Relaxed structures: Fd-3m Ca2Ta2O7(100) on P42/nmc HfO2(001)

1 cell of Ca2Ta2O7(100) on 4 of HfO2(001), with [01-1] along [100]; the film is strained by −3.2% and −3.2% in the plane and +2.3% along its normal. The learned potential PET-MAD placed the film on the substrate, for up to three pairs of terminations. DFT then relaxed up to 6 Å on each side of the interface, with the rest of the substrate held and the rest of the film rigid, and the same atoms of each slab alone.

The interface (14 Ca, 28 Hf, 105 O and 14 Ta atoms), relaxed in r2SCAN+rVV10:
161
Lattice="7.1284 0 0 0 7.1284 0 0 0 53.76" pbc="T T F"
O 1.755 0.008 7.41
O 5.319 0.008 7.41
O 1.755 3.572 7.41
O 5.319 3.572 7.41
Hf 1.76 1.789 8.355
Hf 5.324 1.789 8.355
Hf 1.76 5.354 8.355
Hf 5.324 5.354 8.355
O 3.543 1.791 9.288
O 7.107 1.791 9.288
O 3.543 5.355 9.288
O 7.107 5.355 9.288
O 1.761 0.007 10.02
O 5.325 0.007 10.02
O 1.761 3.571 10.02
O 5.325 3.571 10.02
Hf 3.541 0.001 10.993
Hf 7.105 0.001 10.993
Hf 3.541 3.565 10.993
Hf 7.105 3.565 10.993
O 3.56 1.783 11.991
O 7.124 1.783 11.991
O 3.56 5.347 11.991
O 7.124 5.347 11.991
O 1.784 0 12.589
O 5.348 0 12.589
O 1.784 3.564 12.589
O 5.348 3.564 12.589
Hf 1.782 1.782 13.603
Hf 5.346 1.782 13.603
Hf 1.782 5.346 13.603
Hf 5.346 5.346 13.603
O 0 1.782 14.641
O 3.564 1.782 14.641
O 0 5.346 14.641
O 3.564 5.346 14.641
O 1.782 0 15.14
O 5.346 0 15.14
O 1.782 3.564 15.14
O 5.346 3.564 15.14
Hf 0 0 16.179
Hf 3.564 0 16.179
Hf 0 3.564 16.179
Hf 3.564 3.564 16.179
O 0 1.782 17.217
O 3.564 1.782 17.217
O 0 5.346 17.217
O 3.564 5.346 17.217
O 1.782 0 17.717
O 5.346 0 17.717
O 1.782 3.564 17.717
O 5.346 3.564 17.717
Hf 1.782 1.782 18.755
Hf 5.346 1.782 18.755
Hf 1.782 5.346 18.755
Hf 5.346 5.346 18.755
O 3.566 1.712 19.783
O 0.001 1.922 19.755
O 0.003 5.268 19.763
O 3.564 5.509 19.752
O 5.44 0.034 20.347
O 1.834 3.595 20.258
O 5.256 3.602 20.374
O 1.701 0.041 20.462
Hf 0.031 3.578 21.244
Hf 3.613 0.002 21.263
Hf 3.495 3.521 21.426
Hf 7.118 0.018 21.546
O 3.298 5.419 22.336
O 3.307 1.695 22.354
O 6.923 1.869 22.364
O 6.942 5.287 22.362
O 1.676 3.553 22.835
O 5.226 0.012 22.974
O 4.964 3.551 23.044
O 1.291 0.015 23.479
Hf 5.172 1.782 23.939
Hf 5.152 5.346 23.879
Hf 1.687 5.211 24.042
Hf 1.624 1.945 24.111
O 3.512 5.367 24.941
O 3.488 1.78 24.972
O 6.802 2.042 25.037
O 6.739 5.031 25.007
O 1.61 3.641 25.394
Ta 7.113 3.747 26.686
Ca 3.458 3.518 26.838
O 5.723 2.705 27.5
O 6.806 5.208 27.65
O 1.348 3.18 27.867
O 1.226 0.301 27.994
O 3.614 5.012 28.251
O 3.554 1.783 28.513
Ta 1.687 1.616 29.084
Ca 1.669 5.398 29.21
Ta 5.228 2.143 29.376
Ca 5.286 5.668 29.391
O 7.04 1.942 29.896
O 4.886 0.638 30.529
O 2.084 0.522 30.637
O 2.136 3.269 30.598
O 4.963 3.483 30.587
O 7.092 5.535 30.68
O 3.544 5.549 31.225
Ta 3.379 3.753 31.903
Ta 3.487 0.198 31.954
Ca 7.098 0.189 31.957
Ca 7.054 3.774 31.976
O 3.49 1.978 32.696
O 7.055 1.978 33.268
O 4.876 4.15 33.27
O 2.102 4.157 33.264
O 2.105 6.934 33.27
O 4.885 6.926 33.262
O 7.055 5.539 33.84
Ca 1.708 1.98 34.599
Ca 5.274 1.975 34.6
Ta 1.709 5.543 34.597
Ta 5.272 5.541 34.597
O 3.491 5.54 35.358
O 3.491 1.978 35.931
O 1.311 4.154 35.927
O 5.666 4.156 35.932
O 1.319 6.928 35.933
O 5.669 6.932 35.927
O 7.057 1.979 36.507
Ca 3.492 0.197 37.263
Ta 7.056 0.194 37.261
Ca 3.492 3.76 37.263
Ta 7.057 3.761 37.263
O 7.054 5.543 38.024
O 1.311 0.585 38.597
O 5.666 0.593 38.591
O 1.32 3.362 38.589
O 5.67 3.37 38.597
O 3.491 5.542 38.595
O 3.491 1.975 39.167
Ta 5.28 1.873 39.948
Ta 1.711 1.969 39.903
Ca 1.687 5.543 39.902
Ca 5.265 5.529 39.945
O 7.068 1.986 40.657
O 2.042 0.522 41.176
O 4.796 0.55 41.159
O 7.054 5.508 41.245
O 2.1 3.291 41.41
O 5.015 3.343 41.38
O 3.504 5.418 41.791
Ta 3.623 3.636 42.535
Ta 3.232 0.057 42.62
Ca 7.07 0.183 42.603
Ca 0.043 3.738 42.609
O 3.387 1.895 43.311
O 1.967 6.64 43.739
O 4.939 6.872 43.662
O 6.61 2.009 43.77
O 4.06 4.139 44.397
O 6.885 5.053 44.577
Ta 5.235 5.604 44.989
Ca 5.041 1.7 45.057
O 5.147 6.783 46.36

The strained slab of Fd-3m Ca2Ta2O7(100) alone (14 Ca, 49 O and 14 Ta atoms), relaxed in r2SCAN+rVV10:
77
Lattice="7.1284 0 0 0 7.1284 0 0 0 34.56" pbc="T T F"
O 1.201 3.63 6.834
Ca 3.233 3.544 8.149
Ta 0.018 3.733 8.2
O 6.593 5.379 8.615
O 5.7 2.555 8.824
O 3.559 5.094 9.45
O 1.049 0.459 9.481
O 1.272 3.443 9.544
O 3.431 1.903 9.901
Ta 1.59 1.735 10.59
Ca 1.737 5.563 10.623
Ca 5.292 5.682 10.585
Ta 5.179 2.121 10.676
O 6.956 2.008 11.432
O 4.826 0.602 11.8
O 4.879 3.517 11.826
O 2.058 0.555 12.041
O 7.048 5.556 11.962
O 2.086 3.3 12.05
O 3.517 5.572 12.553
Ta 3.511 0.213 13.308
Ca 7.087 0.191 13.311
Ta 3.413 3.78 13.263
Ca 7.069 3.768 13.272
O 3.515 1.994 14.047
O 7.08 1.994 14.618
O 2.128 4.173 14.614
O 4.901 4.166 14.62
O 2.131 6.95 14.62
O 4.91 6.942 14.612
O 7.08 5.555 15.19
Ca 1.734 1.996 15.949
Ta 1.735 5.559 15.947
Ta 5.297 5.556 15.948
Ca 5.3 1.991 15.95
O 3.516 5.556 16.708
O 3.517 1.994 17.282
O 1.337 4.17 17.278
O 5.692 4.172 17.283
O 1.344 6.944 17.283
O 5.694 6.948 17.277
O 7.082 1.994 17.857
Ca 3.517 0.213 18.613
Ta 7.082 0.21 18.611
Ca 3.517 3.776 18.613
Ta 7.082 3.777 18.613
O 7.079 5.558 19.374
O 1.337 0.601 19.948
O 5.692 0.609 19.942
O 1.346 3.377 19.94
O 5.695 3.385 19.948
O 3.516 5.558 19.946
O 3.516 1.99 20.518
Ta 5.305 1.889 21.298
Ta 1.736 1.985 21.253
Ca 5.291 5.545 21.295
Ca 1.712 5.559 21.252
O 7.094 2.002 22.007
O 2.068 0.538 22.527
O 4.821 0.566 22.509
O 7.08 5.524 22.595
O 5.04 3.359 22.73
O 2.125 3.307 22.76
O 3.53 5.434 23.142
Ta 3.648 3.652 23.886
Ta 3.258 0.073 23.971
Ca 7.095 0.199 23.954
Ca 0.068 3.754 23.959
O 3.413 1.911 24.662
O 4.965 6.888 25.012
O 6.636 2.025 25.12
O 1.993 6.656 25.089
O 4.086 4.155 25.747
O 6.91 5.069 25.928
Ta 5.26 5.62 26.339
Ca 5.066 1.715 26.408
O 5.173 6.799 27.711
